Relaxed point defects in ZnV2O6 (Pbcn)

Each is one defect in a periodic cell, named by the atoms that it adds and removes. Nearby atoms may have rearranged, and its site needn't be the most stable one. Unless it was free, the lattice is the bulk crystal's, which may come from another functional.

One O vacancy (O95V32Zn16, charge +2), loosely relaxed in r2SCAN:
143
Lattice="0 5.5892 -9.5559 0 5.5892 9.5559 13.5147 0 0" pbc="T T T"
O 3.402 4.857 -7.591
O 12.429 4.921 -7.649
O 8.09 5.04 -7.421
O 5.442 6.171 -6.908
O 10.107 6.333 -6.721
Zn 13.422 4.403 -5.958
V 4.543 4.58 -5.975
V 8.968 4.567 -5.952
Zn 6.783 7.344 -5.963
V 11.349 7.326 -5.954
O 7.882 3.486 -5.252
O 12.482 6.234 -5.328
O 3.442 6.366 -5.268
O 3.331 3.539 -5.218
O 12.149 3.293 -5.009
O 8.093 6.145 -5.035
O 1.334 7.774 -4.578
O 5.417 5.043 -4.496
O 1.145 4.904 -4.399
O 10.088 4.837 -4.333
O 10.222 7.599 -4.342
O 5.621 7.681 -4.292
V 2.187 3.835 -3.61
Zn 6.765 3.84 -3.584
V 4.569 6.598 -3.562
V 8.971 6.605 -3.567
Zn 13.508 6.596 -3.611
V 11.292 3.814 -3.537
O 7.859 2.103 -2.877
O 12.394 4.9 -2.882
O 7.897 7.696 -2.869
O 3.318 2.077 -2.837
O 3.412 4.867 -2.828
O 3.306 7.662 -2.823
O 12.164 2.233 -2.653
O 8.083 5.035 -2.649
O 12.203 7.81 -2.649
O 1.312 3.374 -2.147
O 5.429 6.163 -2.098
O 1.282 8.958 -2.095
O 5.612 3.495 -1.917
O 10.179 3.535 -1.948
O 1.124 6.295 -1.919
O 10.092 6.33 -1.944
O 5.614 9.087 -1.91
O 10.193 9.127 -1.946
Zn 6.768 1.743 -1.196
V 2.183 1.766 -1.215
V 11.267 1.767 -1.2
Zn 13.484 4.54 -1.188
V 4.543 4.565 -1.209
V 8.946 4.571 -1.173
V 2.174 7.382 -1.21
Zn 6.804 7.351 -1.193
V 11.324 7.351 -1.179
V 8.966 10.148 -1.18
V 4.556 10.175 -1.203
Zn 13.458 10.152 -1.184
O 12.334 0.637 -0.542
O 3.412 0.755 -0.454
O 7.874 3.471 -0.49
O 12.395 6.263 -0.474
O 7.885 9.068 -0.475
O 3.31 3.53 -0.428
O 3.416 6.339 -0.431
O 3.301 9.167 -0.435
O 8.076 0.548 -0.252
O 12.188 3.324 -0.259
O 8.082 6.131 -0.257
O 12.196 8.923 -0.242
O 1.296 2.218 0.256
O 5.405 5.026 0.273
O 1.326 7.844 0.276
O 5.423 10.626 0.279
O 10.182 2.037 0.443
O 10.089 4.832 0.434
O 10.187 7.624 0.448
O 5.612 7.724 0.446
O 10.099 10.418 0.447
O 5.605 2.115 0.478
O 1.125 4.885 0.482
O 1.1 10.58 0.544
Zn 13.386 1.09 1.061
V 2.211 3.803 1.147
V 4.516 6.648 1.09
V 4.577 0.996 1.175
V 8.951 1.019 1.215
Zn 6.788 3.835 1.174
V 11.306 3.815 1.207
V 8.962 6.614 1.217
Zn 13.493 6.636 1.204
Zn 6.78 9.436 1.2
V 11.324 9.412 1.226
V 2.177 9.455 1.173
O 7.88 2.109 1.909
O 12.395 4.89 1.908
O 3.353 7.619 1.947
O 7.879 7.704 1.902
O 3.27 1.979 1.968
O 3.395 4.799 1.974
O 12.21 2.229 2.123
O 8.087 5.024 2.124
O 12.187 7.833 2.153
O 1.316 3.232 2.649
O 5.471 6.168 2.632
O 1.328 8.953 2.655
O 10.191 3.527 2.819
O 10.078 6.321 2.827
O 10.19 9.141 2.83
O 5.652 3.521 2.856
O 1.136 6.274 2.864
O 5.621 9.106 2.859
V 4.728 4.758 3.488
V 8.964 4.543 3.591
Zn 13.513 4.499 3.564
V 11.303 7.326 3.618
V 2.19 7.361 3.579
Zn 6.802 7.401 3.587
V 2.547 2.19 3.726
O 7.887 3.461 4.299
O 12.388 6.237 4.293
O 3.436 6.328 4.334
O 3.393 3.538 4.373
O 12.197 3.315 4.509
O 8.057 6.124 4.51
O 5.457 5.02 5.042
O 1.312 7.816 5.04
O 1.146 4.849 5.234
O 10.083 4.814 5.21
O 10.159 7.604 5.21
O 5.619 7.692 5.242
V 2.194 3.823 6.037
Zn 6.782 3.811 5.983
V 11.311 3.797 5.976
V 4.535 6.641 5.967
V 8.925 6.596 5.976
Zn 13.48 6.625 5.969
O 3.413 4.873 6.729
O 12.388 4.889 6.659
O 8.078 5.02 6.909
O 5.412 6.158 7.434
O 1.114 6.275 7.627
O 10.052 6.333 7.602

One O vacancy (O95V32Zn16, charge +1, atomic moments summing to 0.9 μB), loosely relaxed in r2SCAN:
143
Lattice="0 5.5892 -9.5559 0 5.5892 9.5559 13.5147 0 0" pbc="T T T"
O 3.403 4.863 -7.591
O 12.428 4.917 -7.645
O 8.092 5.034 -7.426
O 5.453 6.161 -6.914
O 10.108 6.329 -6.719
Zn 13.432 4.403 -5.952
V 4.547 4.587 -5.965
V 8.965 4.564 -5.955
V 11.351 7.327 -5.953
Zn 6.769 7.351 -5.968
V 2.511 7.732 -5.832
O 7.884 3.481 -5.255
O 12.479 6.236 -5.323
O 3.336 3.537 -5.219
O 3.462 6.331 -5.246
O 12.149 3.295 -5.012
O 8.091 6.147 -5.04
O 5.436 5.036 -4.495
O 1.313 7.806 -4.53
O 1.143 4.903 -4.399
O 10.087 4.834 -4.334
O 10.221 7.598 -4.341
O 5.626 7.692 -4.294
V 2.189 3.83 -3.613
Zn 6.762 3.835 -3.581
Zn 0.007 6.599 -3.602
V 4.553 6.609 -3.591
V 8.965 6.604 -3.57
V 11.292 3.812 -3.536
O 7.865 2.1 -2.872
O 12.393 4.898 -2.881
O 7.895 7.693 -2.867
O 3.318 2.07 -2.841
O 3.408 4.859 -2.832
O 3.309 7.663 -2.816
O 12.168 2.23 -2.656
O 8.085 5.033 -2.651
O 12.202 7.809 -2.647
O 1.307 3.369 -2.154
O 5.42 6.154 -2.113
O 1.3 8.956 -2.082
O 5.615 3.492 -1.914
O 10.18 3.535 -1.949
O 1.121 6.288 -1.91
O 10.091 6.331 -1.943
O 5.617 9.082 -1.911
O 10.193 9.126 -1.946
Zn 6.763 1.746 -1.192
V 2.194 1.768 -1.22
V 11.273 1.766 -1.2
Zn 13.502 4.541 -1.184
V 4.543 4.571 -1.216
V 8.947 4.574 -1.172
Zn 6.775 7.346 -1.197
V 2.172 7.387 -1.211
V 11.323 7.352 -1.178
V 8.964 10.148 -1.18
Zn 13.484 10.148 -1.186
V 4.553 10.173 -1.208
O 12.338 0.637 -0.539
O 3.418 0.757 -0.456
O 7.878 3.479 -0.483
O 12.391 6.265 -0.471
O 7.887 9.068 -0.474
O 3.303 3.541 -0.442
O 3.418 6.352 -0.428
O 3.305 9.172 -0.422
O 8.084 0.548 -0.256
O 12.191 3.326 -0.262
O 8.079 6.138 -0.261
O 12.198 8.928 -0.245
O 1.301 2.217 0.247
O 5.403 5.036 0.266
O 1.322 7.852 0.278
O 5.427 10.63 0.267
O 10.187 2.036 0.441
O 10.091 4.834 0.433
O 10.187 7.627 0.45
O 10.102 10.416 0.446
O 5.623 2.119 0.469
O 1.122 4.887 0.485
O 5.615 7.73 0.453
O 1.1 10.585 0.55
Zn 13.402 1.096 1.061
V 4.523 6.648 1.108
V 4.576 1.013 1.179
V 8.956 1.014 1.215
V 2.208 3.799 1.166
Zn 6.761 3.838 1.178
V 11.307 3.812 1.204
V 8.957 6.614 1.217
Zn 13.509 6.633 1.202
Zn 6.762 9.439 1.197
V 11.327 9.41 1.224
V 2.183 9.458 1.178
O 3.307 2.008 1.948
O 7.891 2.104 1.909
O 12.389 4.888 1.91
O 3.343 7.629 1.949
O 7.878 7.701 1.907
O 3.394 4.802 1.959
O 12.206 2.223 2.12
O 8.088 5.021 2.118
O 12.189 7.83 2.15
O 1.288 3.234 2.636
O 5.455 6.158 2.625
O 1.326 8.955 2.656
O 10.191 3.526 2.817
O 10.077 6.322 2.828
O 10.19 9.139 2.829
O 5.658 3.504 2.852
O 1.134 6.272 2.865
O 5.621 9.107 2.859
V 4.691 4.708 3.514
Zn 0.008 4.5 3.565
V 8.964 4.547 3.586
V 11.305 7.328 3.617
V 2.199 7.359 3.572
Zn 6.764 7.384 3.581
O 7.893 3.466 4.3
O 12.386 6.24 4.296
O 3.434 6.333 4.335
O 3.368 3.546 4.367
O 12.193 3.318 4.507
O 8.057 6.13 4.505
O 1.312 7.82 5.033
O 5.457 5.047 5.064
O 10.085 4.815 5.209
O 1.136 4.863 5.243
O 10.161 7.604 5.212
O 5.621 7.705 5.248
V 2.192 3.814 6.011
Zn 6.765 3.82 5.977
V 11.312 3.797 5.978
V 4.549 6.63 5.962
V 8.924 6.594 5.973
Zn 13.499 6.623 5.969
O 3.413 4.863 6.738
O 12.389 4.886 6.664
O 8.08 5.017 6.905
O 5.417 6.161 7.437
O 1.117 6.274 7.63
O 10.057 6.332 7.601

One V vacancy (O96V31Zn16, charge -5), loosely relaxed in r2SCAN:
143
Lattice="0 5.5892 -9.5559 0 5.5892 9.5559 13.5147 0 0" pbc="T T T"
O 3.416 4.874 -7.619
O 12.258 4.861 -7.642
O 8.066 4.995 -7.44
O 5.434 6.149 -6.912
O 0.927 6.164 -6.654
O 10.056 6.321 -6.732
Zn 0.086 4.614 -6.036
V 8.945 4.564 -5.974
Zn 6.691 7.343 -5.965
V 4.571 4.647 -5.905
V 11.245 7.412 -5.948
O 3.346 3.515 -5.227
O 7.905 3.476 -5.237
O 12.306 6.351 -5.233
O 12.234 3.393 -5.075
O 3.584 6.182 -5.123
O 8.083 6.141 -5.043
O 5.555 4.963 -4.492
O 1.213 7.935 -4.399
O 10.106 4.828 -4.334
O 1.142 4.898 -4.267
O 5.658 7.685 -4.304
O 10.145 7.653 -4.311
Zn 0.052 6.581 -3.674
V 4.458 6.6 -3.712
V 2.239 3.81 -3.633
V 11.35 3.803 -3.599
V 8.939 6.589 -3.555
Zn 6.78 3.782 -3.533
O 3.336 2.035 -2.854
O 12.404 4.883 -2.857
O 7.925 2.088 -2.828
O 3.452 4.818 -2.849
O 3.328 7.645 -2.818
O 7.885 7.671 -2.84
O 12.215 2.224 -2.652
O 12.185 7.808 -2.667
O 8.113 5.012 -2.644
O 1.329 3.338 -2.165
O 5.405 6.083 -2.146
O 1.385 8.975 -2.051
O 5.686 3.431 -1.894
O 10.209 3.538 -1.936
O 1.115 6.297 -1.94
O 10.094 6.323 -1.938
O 5.64 9.05 -1.916
O 10.161 9.113 -1.939
V 4.477 10.14 -1.308
Zn 6.741 1.736 -1.162
V 2.211 1.807 -1.218
V 11.342 1.776 -1.166
Zn 0.094 4.554 -1.198
V 4.598 4.562 -1.244
V 8.995 4.562 -1.161
Zn 6.635 7.304 -1.245
V 2.184 7.395 -1.228
V 11.332 7.36 -1.191
V 8.923 10.145 -1.168
Zn 0.064 10.153 -1.178
O 3.354 3.561 -0.561
O 3.427 0.769 -0.482
O 12.39 6.278 -0.473
O 7.861 9.069 -0.458
O 12.417 0.744 -0.406
O 7.922 3.495 -0.445
O 3.419 6.352 -0.432
O 3.356 9.117 -0.402
O 8.09 0.55 -0.267
O 12.189 3.392 -0.268
O 8.059 6.164 -0.28
O 12.186 8.946 -0.297
O 1.311 2.264 0.236
O 5.399 10.68 0.201
O 5.45 5.041 0.259
O 1.313 7.81 0.255
O 10.174 2.046 0.441
O 1.159 4.873 0.441
O 10.178 7.62 0.437
O 10.05 10.421 0.432
O 5.707 2.121 0.484
O 10.075 4.85 0.456
O 5.626 7.692 0.471
O 1.138 10.455 0.468
V 8.967 1.009 1.216
V 4.539 1.058 1.156
Zn 6.695 3.816 1.203
V 11.343 3.806 1.222
Zn 0.087 6.549 1.174
V 4.538 6.592 1.151
V 8.93 6.595 1.185
V 2.242 9.419 1.197
V 11.281 9.361 1.175
Zn 6.618 9.478 1.152
Zn 0.129 1.089 1.337
V 2.17 3.739 1.3
O 3.386 2.162 1.7
O 7.901 2.08 1.943
O 12.374 4.918 1.93
O 3.334 7.637 1.938
O 7.883 7.672 1.919
O 3.443 4.857 1.968
O 12.133 2.275 2.116
O 8.062 5.025 2.125
O 12.2 7.784 2.1
O 1.233 3.474 2.636
O 5.443 6.159 2.628
O 1.336 8.88 2.638
O 10.086 6.34 2.843
O 10.169 9.09 2.846
O 5.636 3.482 2.885
O 10.163 3.571 2.856
O 1.128 6.264 2.874
O 5.625 9.12 2.851
V 4.528 4.584 3.56
V 8.933 4.602 3.607
Zn 13.494 4.585 3.644
V 2.211 7.366 3.558
Zn 6.681 7.399 3.57
V 11.321 7.381 3.566
O 7.888 3.513 4.328
O 12.374 6.308 4.328
O 3.445 6.351 4.317
O 3.378 3.661 4.418
O 12.143 3.395 4.531
O 8.09 6.192 4.511
O 5.49 5.087 5.013
O 1.326 7.826 5.023
O 10.208 7.648 5.24
O 1.089 4.935 5.279
O 10.071 4.866 5.252
O 5.641 7.689 5.265
V 2.055 3.614 5.803
Zn 6.676 3.808 5.967
V 11.296 3.816 6.019
Zn 0.059 6.619 5.98
V 4.573 6.568 5.981
V 8.98 6.6 5.986
O 12.365 4.884 6.744
O 3.497 4.878 6.769
O 8.076 5.022 6.903
O 5.492 6.153 7.42
O 10.12 6.332 7.624
O 1.121 6.295 7.655

One V vacancy (O96V31Zn16, charge -4, atomic moments summing to 0.8 μB), loosely relaxed in r2SCAN:
143
Lattice="0 5.5892 -9.5559 0 5.5892 9.5559 13.5147 0 0" pbc="T T T"
O 3.398 4.878 -7.611
O 12.308 4.859 -7.64
O 8.082 5.002 -7.435
O 5.434 6.154 -6.912
O 1.04 6.15 -6.771
O 10.088 6.325 -6.718
Zn 0.068 4.583 -6.015
V 8.953 4.56 -5.966
Zn 6.692 7.349 -5.966
V 4.575 4.653 -5.892
V 11.297 7.379 -5.942
O 3.345 3.519 -5.223
O 7.907 3.475 -5.239
O 12.371 6.305 -5.248
O 12.219 3.376 -5.06
O 3.589 6.187 -5.121
O 8.091 6.146 -5.045
O 5.559 4.968 -4.482
O 1.198 7.894 -4.417
O 10.106 4.826 -4.331
O 1.14 4.913 -4.3
O 10.175 7.632 -4.327
O 5.66 7.689 -4.299
V 4.46 6.61 -3.706
V 2.229 3.822 -3.634
V 11.343 3.8 -3.584
Zn 0.031 6.577 -3.593
V 8.945 6.587 -3.561
Zn 6.775 3.77 -3.534
O 3.334 2.046 -2.855
O 12.402 4.882 -2.851
O 7.918 2.087 -2.834
O 3.442 4.823 -2.848
O 3.318 7.652 -2.816
O 7.897 7.672 -2.847
O 12.206 2.22 -2.653
O 8.11 5.013 -2.652
O 12.182 7.809 -2.654
O 1.322 3.348 -2.175
O 5.397 6.095 -2.141
O 1.371 8.972 -2.066
O 5.681 3.438 -1.892
O 10.205 3.533 -1.933
O 1.119 6.288 -1.914
O 10.093 6.324 -1.937
O 5.635 9.055 -1.912
O 10.163 9.114 -1.939
V 4.47 10.146 -1.313
Zn 6.747 1.743 -1.165
V 2.216 1.806 -1.227
V 11.326 1.774 -1.177
Zn 0.086 4.542 -1.178
V 4.593 4.566 -1.242
V 8.986 4.571 -1.169
Zn 6.636 7.313 -1.242
V 2.189 7.395 -1.214
V 11.324 7.358 -1.177
Zn 0.066 10.145 -1.182
V 8.926 10.148 -1.172
O 3.346 3.57 -0.557
O 3.427 0.777 -0.485
O 12.385 6.278 -0.465
O 7.864 9.077 -0.455
O 12.399 0.718 -0.433
O 7.922 3.503 -0.446
O 3.411 6.364 -0.423
O 3.337 9.129 -0.399
O 8.096 0.555 -0.262
O 12.188 3.376 -0.26
O 8.062 6.17 -0.28
O 12.186 8.946 -0.287
O 1.31 2.273 0.222
O 5.388 10.684 0.206
O 5.44 5.051 0.263
O 1.303 7.832 0.258
O 10.184 2.046 0.449
O 10.179 7.631 0.446
O 10.066 10.419 0.441
O 5.718 2.132 0.484
O 1.155 4.878 0.454
O 10.082 4.854 0.451
O 5.621 7.701 0.477
O 1.124 10.498 0.492
V 8.969 1.007 1.219
Zn 0.056 1.094 1.224
V 4.555 1.067 1.152
Zn 6.693 3.83 1.203
V 11.323 3.816 1.215
Zn 0.087 6.56 1.179
V 4.541 6.601 1.163
V 8.925 6.603 1.193
V 2.237 9.431 1.193
V 11.292 9.369 1.184
Zn 6.62 9.493 1.158
V 2.168 3.741 1.304
O 3.389 2.165 1.691
O 7.91 2.079 1.947
O 12.368 4.91 1.929
O 3.328 7.647 1.946
O 7.878 7.681 1.921
O 3.433 4.857 1.978
O 12.157 2.258 2.128
O 8.069 5.025 2.119
O 12.199 7.786 2.108
O 1.223 3.449 2.634
O 5.438 6.162 2.634
O 1.327 8.908 2.639
O 10.171 3.556 2.844
O 10.083 6.338 2.841
O 10.18 9.098 2.844
O 5.635 3.485 2.885
O 1.128 6.274 2.878
O 5.625 9.132 2.854
V 4.522 4.577 3.569
V 8.943 4.59 3.601
Zn 13.496 4.584 3.635
V 2.219 7.366 3.561
Zn 6.679 7.4 3.573
V 11.32 7.372 3.573
O 7.893 3.506 4.321
O 3.435 6.346 4.321
O 12.374 6.297 4.328
O 3.374 3.648 4.423
O 12.152 3.372 4.527
O 8.084 6.183 4.505
O 5.484 5.085 5.016
O 1.324 7.835 5.022
O 10.074 4.854 5.242
O 10.199 7.64 5.237
O 1.087 4.912 5.273
O 5.636 7.684 5.264
V 2.039 3.58 5.794
Zn 6.676 3.81 5.966
V 11.297 3.809 6.016
Zn 0.064 6.614 5.975
V 4.569 6.566 5.989
V 8.967 6.596 5.976
O 12.365 4.88 6.732
O 3.496 4.886 6.769
O 8.074 5.016 6.901
O 5.49 6.158 7.426
O 10.107 6.331 7.621
O 1.124 6.293 7.651

One interstitial O atom (O97V32Zn16, charge -2), loosely relaxed in r2SCAN:
145
Lattice="0 5.5892 -9.5559 0 5.5892 9.5559 13.5147 0 0" pbc="T T T"
O 3.453 4.819 -7.651
O 12.384 4.909 -7.628
O 8.102 5.017 -7.432
O 5.542 6.097 -6.978
O 10.075 6.332 -6.705
O 1.156 6.297 -6.635
V 4.551 4.549 -5.964
Zn 0.011 4.582 -5.965
V 8.965 4.563 -5.956
Zn 6.711 7.328 -5.936
V 2.211 7.435 -5.943
V 11.294 7.371 -5.928
O 3.579 6.163 -5.464
O 3.328 3.503 -5.227
O 7.893 3.483 -5.244
O 12.361 6.299 -5.219
O 12.196 3.369 -5.04
O 8.056 6.139 -5.03
O 0.848 8.222 -4.888
O 5.439 5.014 -4.513
O 10.084 4.844 -4.324
O 1.12 4.948 -4.303
O 10.138 7.625 -4.315
O 5.504 7.669 -4.293
O 2.606 7.403 -4.071
V 4.322 6.61 -3.705
V 2.174 3.83 -3.612
Zn 6.753 3.837 -3.58
V 11.332 3.828 -3.563
V 8.925 6.594 -3.557
Zn 0.133 6.796 -3.629
O 3.331 2.042 -2.852
O 3.414 4.847 -2.883
O 12.389 4.917 -2.863
O 7.844 7.674 -2.851
O 7.898 2.092 -2.85
O 12.182 7.841 -2.662
O 12.197 2.244 -2.65
O 8.096 5.013 -2.637
O 3.697 7.617 -2.267
O 1.303 3.373 -2.155
O 1.334 8.934 -2.178
O 5.424 6.018 -2.149
O 5.666 3.41 -1.928
O 10.207 3.549 -1.93
O 1.189 6.35 -1.937
O 10.091 6.343 -1.936
O 5.681 9.1 -1.904
O 10.17 9.127 -1.93
Zn 6.745 1.736 -1.2
V 2.24 1.779 -1.217
V 11.321 1.781 -1.173
Zn 0.015 4.604 -1.221
V 4.674 4.595 -1.246
V 8.977 4.568 -1.16
Zn 6.663 7.28 -1.233
V 2.322 7.355 -1.169
V 11.318 7.372 -1.184
Zn 0.044 10.145 -1.2
V 4.555 10.156 -1.241
V 8.932 10.162 -1.16
O 3.438 0.736 -0.47
O 12.397 0.716 -0.455
O 3.336 3.518 -0.502
O 7.923 3.475 -0.457
O 12.399 6.301 -0.468
O 7.88 9.072 -0.456
O 3.3 9.175 -0.422
O 8.091 0.56 -0.254
O 3.382 6.206 -0.273
O 8.086 6.152 -0.267
O 12.204 8.961 -0.266
O 12.203 3.375 -0.248
O 1.342 2.253 0.23
O 5.496 4.971 0.247
O 5.44 10.608 0.221
O 1.36 7.875 0.301
O 1.122 4.936 0.432
O 5.608 7.647 0.442
O 10.194 7.639 0.443
O 10.195 2.046 0.46
O 5.644 2.091 0.458
O 10.104 4.855 0.46
O 10.094 10.429 0.454
O 1.107 10.549 0.49
V 2.264 3.861 1.053
V 4.585 0.997 1.193
V 8.968 1.017 1.227
Zn 0.057 1.084 1.227
Zn 6.773 3.787 1.209
V 11.338 3.819 1.226
Zn 0.05 6.639 1.197
V 4.511 6.595 1.186
V 8.959 6.608 1.204
V 2.174 9.435 1.173
Zn 6.727 9.417 1.191
V 11.331 9.408 1.209
O 3.369 2.007 1.945
O 7.897 2.095 1.932
O 3.49 4.846 1.9
O 7.893 7.693 1.91
O 12.415 4.872 1.961
O 3.361 7.646 1.982
O 8.076 5.036 2.129
O 12.201 7.823 2.12
O 12.187 2.235 2.154
O 1.401 3.336 2.494
O 5.456 6.121 2.648
O 1.321 8.96 2.663
O 10.152 3.554 2.83
O 10.088 6.338 2.837
O 5.654 9.068 2.836
O 10.194 9.13 2.84
O 5.654 3.435 2.863
O 1.146 6.279 2.862
V 4.603 4.58 3.521
Zn 0.082 4.38 3.62
V 8.941 4.572 3.61
V 2.201 7.374 3.576
Zn 6.735 7.36 3.565
V 11.322 7.364 3.594
O 3.29 3.656 4.201
O 7.867 3.48 4.314
O 12.377 6.289 4.309
O 3.429 6.354 4.333
O 12.026 3.402 4.506
O 8.066 6.165 4.511
O 5.444 5.022 5.025
O 1.306 7.849 5.033
O 10.031 4.869 5.249
O 10.185 7.64 5.225
O 5.631 7.681 5.244
O 1.138 5.001 5.268
V 2.157 3.794 5.895
V 4.545 6.597 5.937
Zn 6.737 3.823 5.97
V 11.27 3.835 6.026
Zn 0.014 6.628 5.972
V 8.964 6.608 5.975
O 3.441 4.794 6.671
O 12.374 4.905 6.704
O 8.07 5.029 6.924
O 5.424 6.131 7.41
O 1.135 6.293 7.646
O 10.099 6.344 7.621

One interstitial O atom (O97V32Zn16, charge -1, atomic moments summing to 0.9 μB), loosely relaxed in r2SCAN:
145
Lattice="0 5.5892 -9.5559 0 5.5892 9.5559 13.5147 0 0" pbc="T T T"
O 3.449 4.842 -7.648
O 12.394 4.91 -7.639
O 8.099 5.024 -7.434
O 5.519 6.118 -6.964
O 1.179 6.296 -6.67
O 10.078 6.335 -6.715
Zn 0.005 4.569 -5.971
V 4.558 4.556 -5.973
V 8.967 4.567 -5.958
Zn 6.736 7.339 -5.958
V 2.202 7.414 -5.923
V 11.303 7.363 -5.94
O 3.545 6.186 -5.435
O 7.892 3.484 -5.25
O 3.335 3.517 -5.232
O 12.366 6.276 -5.244
O 12.196 3.363 -5.037
O 8.067 6.144 -5.035
O 0.901 8.099 -4.84
O 5.447 5.01 -4.519
O 10.088 4.842 -4.329
O 1.135 4.952 -4.311
O 10.158 7.628 -4.324
O 5.539 7.66 -4.309
O 2.684 7.452 -3.885
V 4.394 6.583 -3.701
V 2.181 3.829 -3.611
Zn 6.766 3.839 -3.577
V 11.33 3.83 -3.562
V 8.935 6.603 -3.563
Zn 0.068 6.715 -3.605
O 3.331 2.047 -2.852
O 7.895 2.096 -2.855
O 3.427 4.846 -2.874
O 12.398 4.922 -2.868
O 7.854 7.685 -2.862
O 12.186 7.837 -2.658
O 12.197 2.247 -2.649
O 8.098 5.021 -2.643
O 3.745 7.6 -2.295
O 1.31 3.375 -2.153
O 1.357 8.92 -2.165
O 5.451 6.03 -2.148
O 5.662 3.414 -1.923
O 10.206 3.551 -1.936
O 1.157 6.325 -1.911
O 10.089 6.344 -1.941
O 5.675 9.11 -1.902
O 10.175 9.127 -1.937
Zn 6.752 1.734 -1.199
V 2.234 1.779 -1.22
V 11.319 1.776 -1.175
Zn 0.001 4.575 -1.206
V 4.655 4.581 -1.249
V 8.974 4.568 -1.166
Zn 6.694 7.286 -1.23
V 11.315 7.37 -1.184
Zn 0.034 10.144 -1.207
V 4.562 10.166 -1.22
V 8.942 10.156 -1.166
V 2.225 7.358 -1.118
O 3.437 0.742 -0.466
O 12.399 0.706 -0.466
O 3.335 3.535 -0.492
O 7.914 3.478 -0.465
O 12.388 6.289 -0.471
O 7.881 9.067 -0.466
O 3.303 9.159 -0.415
O 8.088 0.556 -0.258
O 12.2 3.364 -0.251
O 8.087 6.149 -0.266
O 3.374 6.261 -0.319
O 12.204 8.955 -0.267
O 1.34 2.249 0.234
O 5.473 4.995 0.245
O 5.439 10.611 0.235
O 1.309 7.848 0.304
O 1.121 4.927 0.445
O 10.191 7.639 0.442
O 5.61 7.657 0.44
O 10.094 10.427 0.447
O 10.195 2.045 0.452
O 5.64 2.101 0.459
O 10.101 4.848 0.454
O 1.12 10.524 0.476
V 2.249 3.85 1.081
V 4.575 1.021 1.195
V 8.964 1.018 1.219
Zn 0.042 1.067 1.209
Zn 6.77 3.807 1.199
V 11.326 3.813 1.221
V 4.528 6.605 1.191
V 8.96 6.611 1.205
Zn 13.506 6.608 1.218
V 2.2 9.444 1.184
Zn 6.747 9.419 1.19
V 11.332 9.41 1.206
O 3.357 2.033 1.946
O 7.894 2.103 1.919
O 3.473 4.863 1.899
O 12.403 4.877 1.948
O 7.889 7.696 1.907
O 3.345 7.657 1.962
O 12.192 2.231 2.143
O 8.076 5.036 2.128
O 12.191 7.831 2.126
O 1.386 3.346 2.533
O 5.449 6.143 2.651
O 1.328 8.962 2.661
O 10.158 3.549 2.827
O 10.085 6.339 2.834
O 5.648 9.075 2.83
O 10.194 9.136 2.837
O 5.639 3.461 2.856
O 1.137 6.283 2.86
V 4.582 4.587 3.524
Zn 0.055 4.42 3.598
V 8.943 4.569 3.604
V 2.196 7.377 3.566
Zn 6.752 7.368 3.572
V 11.314 7.363 3.602
O 3.28 3.639 4.219
O 7.866 3.48 4.307
O 12.378 6.284 4.303
O 3.427 6.358 4.329
O 12.073 3.388 4.5
O 8.07 6.158 4.512
O 5.43 5.023 5.027
O 1.311 7.85 5.033
O 10.048 4.858 5.238
O 1.111 4.973 5.245
O 10.185 7.639 5.223
O 5.634 7.689 5.244
V 2.167 3.822 5.901
V 4.55 6.607 5.932
Zn 6.743 3.829 5.967
V 11.283 3.828 6.009
Zn 0.004 6.635 5.969
V 8.962 6.606 5.98
O 3.426 4.802 6.676
O 12.381 4.899 6.697
O 8.075 5.03 6.918
O 5.418 6.133 7.411
O 1.139 6.291 7.636
O 10.098 6.341 7.615
